Relaxed structures: CdPSe3 on MoTe2

In the stack, the two sheets are strained by up to about 3% to share a cell.

The stack (Cd8Mo13P8Se24Te26), relaxed in r2SCAN+rVV10:
79
Lattice="12.9106 0 0 -6.4553 11.1809 0 0 0 24.8742" pbc="T T F"
Te 7.448 0.287 7.015
Te 3.973 1.148 7.014
Te 0.496 2.008 7.013
Te 9.93 2.867 7.015
Te 6.456 3.727 7.015
Te 2.979 4.587 7.015
Te -0.497 5.447 7.015
Te 8.939 6.307 7.014
Te 5.463 7.166 7.014
Te 1.986 8.026 7.014
Te -1.488 8.888 7.014
Te -4.965 9.747 7.012
Te 4.467 10.607 7.012
Mo 12.908 0 8.79
Mo 9.433 0.859 8.796
Mo 5.96 1.721 8.798
Mo 2.481 2.582 8.795
Mo -0.996 3.442 8.796
Mo 8.442 4.301 8.798
Mo 4.966 5.158 8.797
Mo 1.489 6.019 8.797
Mo -1.985 6.883 8.796
Mo 7.45 7.739 8.793
Mo 3.973 8.596 8.794
Mo 0.499 9.461 8.797
Mo -2.977 10.324 8.794
Te 7.448 0.286 10.584
Te 3.97 1.152 10.577
Te 0.489 2.006 10.573
Te 9.93 2.866 10.581
Te 6.457 3.728 10.582
Te 2.978 4.586 10.584
Te -0.498 5.449 10.583
Te 8.943 6.311 10.58
Te 5.467 7.163 10.575
Te 1.988 8.021 10.582
Te -1.487 8.893 10.578
Te -4.966 9.751 10.566
Te 4.469 10.6 10.57
Se 4.55 0.124 14.31
Se 11.005 0.138 14.325
Se 1.394 2.112 14.321
Se 7.838 2.111 14.307
Se -1.772 3.857 14.305
Se 4.678 3.861 14.307
Se 1.323 5.724 14.309
Se 7.774 5.719 14.307
Se -1.845 7.692 14.316
Se 4.609 7.707 14.307
Se -5.004 9.446 14.326
Se 1.45 9.456 14.313
P 0.312 3.9 14.966
P 6.764 3.897 14.966
P -2.916 9.484 14.971
P 3.535 9.49 14.969
Cd 0.31 0.171 16.047
Cd 6.767 0.17 16.043
Cd -2.918 5.761 16.043
Cd 3.537 5.759 16.043
Cd 3.537 2.035 16.159
Cd 9.992 2.033 16.159
Cd 0.31 7.624 16.159
Cd 6.766 7.623 16.16
P 0.311 3.897 17.235
P 6.765 3.896 17.234
P -2.917 9.485 17.237
P 3.536 9.489 17.236
Se 2.465 0.093 17.886
Se 8.918 0.094 17.888
Se -0.7 2.074 17.886
Se 5.754 2.072 17.886
Se 2.395 3.935 17.888
Se 8.85 3.934 17.885
Se -0.764 5.683 17.885
Se 5.691 5.684 17.885
Se -3.928 7.663 17.888
Se 2.527 7.663 17.885
Se -0.832 9.524 17.887
Se 5.621 9.524 17.887
